Relaxed structures: Pb2CdBr6

A uniaxial stress strained Pb2CdBr6 along [11-20]. Positive strain is tensile. Indices refer to the conventional cell of the ordered crystal (P-31m). On the hexagonal axes of the simpler crystal in which Cd and Pb aren't told apart, [11-20] is of the type <10-10>. The atoms and the rest of the lattice relaxed, so that the only stress is the imposed one.

Pb2CdBr6 (P-31m), -0.5% uniaxial strain along [11-20], relaxed in r2SCAN+rVV10 (VASP):
{"group": "C2/m", "cell": {"a": 7.364, "b": 12.842, "c": 6.35, "beta": 90.25}, "sites": [["Br", "4i", 0.1909, 0.5, 0.2566], ["Br", "8j", 0.1548, 0.1544, 0.2572], ["Cd", "2a", 0, 0, 0], ["Pb", "4g", 0, 0.3332, 0]]}

Pb2CdBr6 (P-31m), -0.5% uniaxial strain along [11-20], relaxed in rev-vdW-DF2 (VASP):
{"group": "C2/m", "cell": {"a": 7.388, "b": 12.884, "c": 6.335, "beta": 90.24}, "sites": [["Br", "4i", 0.1903, 0.5, 0.2594], ["Br", "8j", 0.1551, 0.1548, 0.2599], ["Cd", "2a", 0, 0, 0], ["Pb", "4g", 0, 0.3332, 0]]}

Pb2CdBr6 (P-31m), -0.5% uniaxial strain along [11-20], relaxed in LDA (SIESTA):
{"group": "C2/m", "cell": {"a": 7.184, "b": 12.53, "c": 5.988, "beta": 90.24}, "sites": [["Br", "4i", 0.1928, 0.5, 0.2727], ["Br", "8j", 0.1536, 0.1535, 0.2732], ["Cd", "2a", 0, 0, 0], ["Pb", "4g", 0, 0.3332, 0]]}

Pb2CdBr6 (P-31m), -1% uniaxial strain along [11-20], relaxed in r2SCAN+rVV10 (VASP):
{"group": "C2/m", "cell": {"a": 7.327, "b": 12.866, "c": 6.36, "beta": 90.49}, "sites": [["Br", "4i", 0.1909, 0.5, 0.2564], ["Br", "8j", 0.155, 0.1544, 0.2576], ["Cd", "2a", 0, 0, 0], ["Pb", "4g", 0, 0.3331, 0]]}

Pb2CdBr6 (P-31m), -1% uniaxial strain along [11-20], relaxed in rev-vdW-DF2 (VASP):
{"group": "C2/m", "cell": {"a": 7.351, "b": 12.907, "c": 6.347, "beta": 90.49}, "sites": [["Br", "4i", 0.1904, 0.5, 0.2591], ["Br", "8j", 0.1553, 0.1547, 0.2602], ["Cd", "2a", 0, 0, 0], ["Pb", "4g", 0, 0.3331, 0]]}

Pb2CdBr6 (P-31m), -1% uniaxial strain along [11-20], relaxed in LDA (SIESTA):
{"group": "C2/m", "cell": {"a": 7.148, "b": 12.555, "c": 6.0, "beta": 90.49}, "sites": [["Br", "4i", 0.1927, 0.5, 0.2725], ["Br", "8j", 0.1537, 0.1534, 0.2735], ["Cd", "2a", 0, 0, 0], ["Pb", "4g", 0, 0.3331, 0]]}

Pb2CdBr6 (P-31m), -1.5% uniaxial strain along [11-20], relaxed in r2SCAN+rVV10 (VASP):
{"group": "C2/m", "cell": {"a": 7.29, "b": 12.892, "c": 6.368, "beta": 90.77}, "sites": [["Br", "4i", 0.1908, 0.5, 0.2562], ["Br", "8j", 0.1554, 0.1542, 0.258], ["Cd", "2a", 0, 0, 0], ["Pb", "4g", 0, 0.333, 0]]}

Pb2CdBr6 (P-31m), -1.5% uniaxial strain along [11-20], relaxed in rev-vdW-DF2 (VASP):
{"group": "C2/m", "cell": {"a": 7.314, "b": 12.931, "c": 6.358, "beta": 90.74}, "sites": [["Br", "4i", 0.1905, 0.5, 0.259], ["Br", "8j", 0.1556, 0.1547, 0.2606], ["Cd", "2a", 0, 0, 0], ["Pb", "4g", 0, 0.333, 0]]}

Pb2CdBr6 (P-31m), -1.5% uniaxial strain along [11-20], relaxed in LDA (SIESTA):
{"group": "C2/m", "cell": {"a": 7.112, "b": 12.581, "c": 6.012, "beta": 90.75}, "sites": [["Br", "4i", 0.1927, 0.5, 0.2723], ["Br", "8j", 0.1539, 0.1533, 0.2738], ["Cd", "2a", 0, 0, 0], ["Pb", "4g", 0, 0.333, 0]]}

Pb2CdBr6 (P-31m), -1.5% uniaxial strain along [11-20], other dimensions held, relaxed in r2SCAN+rVV10 (VASP):
{"group": "C2/m", "cell": {"a": 7.29, "b": 12.819, "c": 6.34, "beta": 90.0}, "sites": [["Br", "4i", 0.1891, 0.5, 0.2585], ["Br", "8j", 0.1533, 0.1545, 0.2594], ["Cd", "2a", 0, 0, 0], ["Pb", "4g", 0, 0.3331, 0]]}

Pb2CdBr6 (P-31m), -1.5% uniaxial strain along [11-20], other dimensions held, relaxed in rev-vdW-DF2 (VASP):
{"group": "C2/m", "cell": {"a": 7.314, "b": 12.861, "c": 6.326, "beta": 90.0}, "sites": [["Br", "4i", 0.1884, 0.5, 0.2615], ["Br", "8j", 0.1536, 0.1548, 0.2621], ["Cd", "2a", 0, 0, 0], ["Pb", "4g", 0, 0.3332, 0]]}

Pb2CdBr6 (P-31m), -1.5% uniaxial strain along [11-20], other dimensions held, relaxed in LDA (SIESTA):
{"group": "C2/m", "cell": {"a": 7.112, "b": 12.506, "c": 5.976, "beta": 90.0}, "sites": [["Br", "4i", 0.1907, 0.5, 0.2753], ["Br", "8j", 0.1522, 0.1534, 0.2753], ["Cd", "2a", 0, 0, 0], ["Pb", "4g", 0, 0.3331, 0]]}
